Relaxed surfaces of In2Ru2O7 (Fd-3m)

Miller indices refer to the conventional cell with roughly a = 10.1 Å. A slab's termination, or an adsorbate's site, needn't be the most stable one. Unless it was free, the lattice is the bulk crystal's, which may come from another functional.

A (111) slab (8 In, 28 O and 8 Ru atoms, net moment 1.4 μB), relaxed in r2SCAN with the first 19 atoms held:
44
Lattice="7.065 0 0 -3.5362 6.1163 0 0 0 24.5286" pbc="T T F"
O 0.269 2.192 10.531
O 3.285 2.181 10.515
O 1.766 4.786 10.531
Ru 1.768 1.018 11.033
In 5.301 1.018 11.033
Ru 0 4.076 11.033
Ru 3.532 4.076 11.033
O -1.766 3.366 11.536
O -0.269 5.961 11.536
O -3.285 5.972 11.551
O 1.766 1.328 12.978
O 0.247 3.934 12.993
O 3.263 3.923 12.978
O 5.299 1.019 13.196
In 0 0 13.917
In 3.532 0 13.917
In -1.768 3.058 13.917
Ru 1.764 3.058 13.917
O -1.77 5.097 14.638
O -1.768 3.295 7.275
O -3.322 5.993 7.259
O -0.209 5.998 7.275
O 1.778 3.05 7.594
Ru -1.769 5.097 8.007
In 0.014 2.04 8.167
In 3.537 2.035 8.163
In 1.769 5.083 8.167
O 5.31 1.012 8.903
O 1.752 0.648 9.144
O -0.305 4.252 9.128
O 3.845 4.275 9.144
O 0.264 2.18 14.862
O 3.275 2.187 14.863
O 1.774 4.796 14.862
O 3.785 0.144 16.291
O 6.851 0.123 16.309
O 5.299 2.768 16.291
Ru 0.047 2.066 16.764
Ru 3.495 2.059 16.76
Ru 1.764 5.042 16.764
In -1.767 5.096 16.766
O 1.771 1.389 17.299
O 0.267 3.922 17.284
O 3.213 3.888 17.299

A (110) slab (12 In, 42 O and 12 Ru atoms), relaxed in r2SCAN with the first 34 atoms held:
66
Lattice="7.065 0 0 0 9.9862 0 0 0 25.5526" pbc="T T F"
O 3.805 1.248 10.742
O 0.273 8.738 10.742
O 6.822 1.248 10.761
O 3.289 8.738 10.761
In 1.772 2.497 11.01
Ru 5.304 2.497 11.01
Ru 1.772 7.49 11.01
In 5.304 7.49 11.01
O 3.787 3.745 11.259
O 6.803 3.745 11.278
O 0.255 6.241 11.259
O 3.271 6.241 11.278
In 0.007 0 12.776
In 3.54 0 12.776
O 1.774 1.248 12.776
O 5.306 1.626 12.776
O 1.774 4.123 12.776
Ru 0.007 4.993 12.776
Ru 3.54 4.993 12.776
O 5.306 5.863 12.776
O 1.774 8.36 12.776
O 5.306 8.738 12.776
O 3.809 3.745 14.275
O 6.825 3.745 14.294
O 0.277 6.241 14.275
O 3.293 6.241 14.294
In 1.776 2.497 14.543
Ru 5.308 2.497 14.543
Ru 1.776 7.49 14.543
In 5.308 7.49 14.543
O 3.791 1.248 14.791
O 6.807 1.248 14.81
O 0.258 8.738 14.791
O 3.275 8.738 14.81
O 0.012 3.775 7.372
O 3.756 3.861 7.398
Ru 5.319 2.67 7.589
In 1.861 2.669 7.704
O 6.59 1.235 7.793
O 3.796 1.366 7.815
O 1.733 0.95 9.197
In 0.057 5.105 9.247
O 1.77 6.599 9.212
Ru 3.561 0.097 9.253
Ru 6.975 0.086 9.257
O 5.474 3.346 9.298
In 3.496 5.183 9.28
O 5.315 6.191 9.317
O 5.271 9.257 9.273
O 1.826 3.852 9.439
O 1.722 3.852 16.114
O 5.297 6.19 16.235
Ru 3.638 0.086 16.295
Ru 7.051 0.097 16.299
O 5.138 3.346 16.254
In 3.49 5.105 16.305
In 0.051 5.183 16.273
O 1.777 6.599 16.341
O 5.341 9.256 16.28
O 1.815 0.95 16.355
O 6.817 1.366 17.738
O 4.022 1.235 17.76
In 1.687 2.669 17.849
Ru 5.293 2.67 17.963
O 3.535 3.775 18.181
O 6.856 3.861 18.154

A (331) slab (20 In, 70 O and 20 Ru atoms, net moment 0.3 μB), relaxed in r2SCAN with the first 44 atoms held:
110
Lattice="7.065 0 0 3.5362 15.3902 0 0 0 25.7938" pbc="T T F"
O 1.77 1.658 10.735
Ru 3.536 0.811 10.935
Ru 7.069 0.811 10.935
In 5.304 8.506 10.935
Ru 8.837 8.506 10.935
O 8.839 15.354 11.134
O 7.32 7.348 11.463
O 3.271 7.352 11.482
O 5.306 12.924 11.707
O 8.839 12.556 11.794
O 3.787 4.918 12.036
O 3.805 2.37 12.107
O 6.822 2.374 12.125
In 1.772 3.646 12.081
Ru 5.304 3.646 12.081
O 6.803 4.922 12.055
In 3.54 11.341 12.081
In 7.072 11.341 12.081
O 5.306 10.126 12.367
O 8.839 9.758 12.454
O 3.809 15.33 12.68
O 6.825 15.334 12.698
O 5.306 7.328 13.027
Ru 3.54 6.481 13.227
Ru 7.072 6.481 13.227
Ru 5.308 14.176 13.227
In 8.841 14.176 13.227
O 1.774 5.635 13.427
O 3.791 13.019 13.755
O 6.807 13.023 13.774
O 5.306 3.205 14
O 1.774 2.837 14.086
O 3.275 10.593 14.347
O 7.323 10.589 14.328
In 3.54 1.622 14.373
In 7.072 1.622 14.373
O 3.293 8.045 14.417
O 7.342 8.04 14.399
In 5.308 9.317 14.373
Ru 8.841 9.317 14.373
O 1.774 0.039 14.746
O 5.306 0.407 14.659
O 3.809 5.61 14.972
O 6.825 5.615 14.99
O 8.309 6.784 6.28
O 4.709 3.057 7.137
O 3.304 8.972 7.225
O 1.751 1.132 7.298
Ru 2.015 7.607 7.527
O 7.258 8.752 7.58
In 5.26 7.886 7.685
O 3.619 6.502 7.768
O 5.354 13.78 7.827
O 8.833 14.479 7.78
In 3.724 15.174 7.772
In 6.94 15.343 7.833
O 8.801 11.099 8.226
O 7.106 4.032 8.383
Ru 5.484 2.95 8.632
Ru 3.45 10.461 8.62
Ru 7.126 10.38 8.65
In 1.708 2.693 8.758
O 6.725 1.568 9.044
O 5.256 9.656 8.966
O 3.809 1.749 9.143
O 1.68 7.111 9.344
O 5.496 6.864 9.576
O 3.721 12.062 9.724
O 6.907 12.059 9.723
Ru 5.305 13.269 9.761
In 8.824 13.387 9.774
In 7.158 5.582 9.927
In 3.6 5.799 9.882
O 3.791 14.539 9.851
O 6.815 14.562 9.864
O 5.163 4.158 10.054
O 1.989 4.412 10.083
O 3.22 9.7 10.38
O 7.343 9.657 10.413
O 8.894 12.963 15.292
In 1.765 4.589 15.433
Ru 5.308 4.537 15.638
Ru 3.594 12.102 15.573
Ru 7.127 12.15 15.561
O 5.361 11.246 15.802
O 6.915 3.345 16.13
O 3.664 3.441 16.187
O 5.233 8.341 16.208
O 8.762 8.804 16.248
In 8.868 14.784 16.533
O 3.386 0.942 16.571
O 3.888 13.745 16.58
O 6.891 13.79 16.599
O 7.135 0.841 16.724
In 3.504 7.181 16.666
In 7.048 7.257 16.69
Ru 5.316 14.978 16.782
O 1.744 6.077 16.916
O 5.315 5.762 17.085
O 7.686 11.223 17.093
O 3.338 11.081 17.25
In 5.182 9.881 17.654
Ru 8.865 9.93 17.736
Ru 3.501 2.403 17.785
Ru 7.041 2.43 17.805
O 7.04 8.914 18.184
O 3.312 8.763 18.25
O 5.268 2.414 18.437
O 1.74 2.718 18.354
O 5.505 15.203 18.474

A (211) slab (20 In, 70 O and 20 Ru atoms, net moment 0.8 μB), relaxed in r2SCAN with the first 40 atoms held:
110
Lattice="7.065 0 0 -0.0148 17.3026 0 0 0 24.9227" pbc="T T F"
O 1.763 2.383 10.979
O 1.759 6.708 10.979
In 1.764 0.002 11.288
Ru 5.297 0.002 11.288
O 5.291 6.49 11.288
Ru 1.757 8.653 11.288
In 5.289 8.653 11.288
O 5.288 10.816 11.288
O 1.755 10.597 11.596
O 1.751 14.923 11.596
O 3.776 3.404 12.163
O 6.792 3.388 12.153
O 3.765 16.381 12.163
O 6.781 16.365 12.153
In 3.525 5.77 12.307
In 7.058 5.77 12.307
Ru 3.518 14.421 12.307
Ru 7.05 14.421 12.307
O 3.274 8.135 12.45
O 0.258 8.151 12.461
O 0.254 12.477 12.461
O 3.271 12.461 12.45
O 5.295 0.942 13.018
O 5.284 13.919 13.018
O 1.763 0.723 13.326
In 1.761 2.886 13.326
Ru 5.293 2.886 13.326
O 1.759 5.049 13.326
Ru 1.753 11.538 13.326
In 5.286 11.538 13.326
O 5.291 4.831 13.635
O 5.288 9.157 13.635
O 0.236 10.614 14.202
O 3.252 10.599 14.191
O 0.232 14.94 14.202
O 3.249 14.924 14.191
In 3.529 0.003 14.346
In 7.061 0.003 14.346
Ru 3.521 8.654 14.346
Ru 7.054 8.654 14.346
O 5.306 0.701 7.257
O 5.297 4.751 7.315
O 6.674 10.266 7.35
O 3.777 10.396 7.378
Ru 5.25 11.354 7.386
In 5.285 2.784 7.574
O 1.791 8.707 7.581
O 3.649 15.04 8.127
O 6.9 15.033 8.122
Ru 0.049 8.605 8.242
Ru 3.483 8.595 8.239
O 3.306 2.242 8.398
O 0.218 2.266 8.414
In 3.645 17.287 8.402
In 6.915 17.299 8.412
O 3.311 6.736 8.631
O 0.224 6.765 8.573
O 5.418 12.405 8.907
O 5.287 8.357 9.008
Ru 5.301 14.454 9.115
In 5.305 5.669 9.163
In 1.76 14.476 9.196
O 1.741 16.717 9.186
Ru 1.764 5.809 9.298
O 1.766 12.36 9.347
O 5.273 16.356 9.586
O 5.285 3.432 9.781
O 0.307 9.302 10.028
O 3.189 9.31 10.023
O 0.278 4.816 10.133
O 3.186 4.776 10.125
Ru 0.03 2.864 10.216
Ru 3.48 2.852 10.218
In 3.445 11.637 10.394
In 0.058 11.666 10.381
O 3.904 13.879 10.435
O 6.728 13.914 10.433
O 3.772 0.918 10.508
O 6.828 0.913 10.501
O 3.815 6.719 14.495
O 6.764 6.716 14.477
O 3.811 2.269 14.623
O 6.769 2.264 14.625
O 1.757 8.065 14.871
O 1.751 12.49 15.12
O 5.28 12.432 15.196
In 1.759 5.854 15.308
In 5.275 14.56 15.273
O 5.278 16.666 15.348
O 1.755 3.489 15.41
Ru 5.291 5.861 15.458
Ru 1.745 14.527 15.53
O 1.751 16.476 15.627
In 3.568 11.727 16.234
In 6.999 11.727 16.228
Ru 0.007 3.127 16.295
Ru 3.496 3.118 16.3
O 3.598 4.97 16.289
O 6.983 4.981 16.296
O 3.684 9.293 16.261
O 6.884 9.26 16.258
O 0.2 13.947 16.544
O 3.301 13.951 16.54
O 5.282 7.151 16.774
O 5.288 3.073 17.052
Ru 5.284 8.983 17.107
O 5.296 10.926 17.416
O 0.477 2.082 17.573
O 3.04 2.079 17.585
In 5.305 1.458 18.514
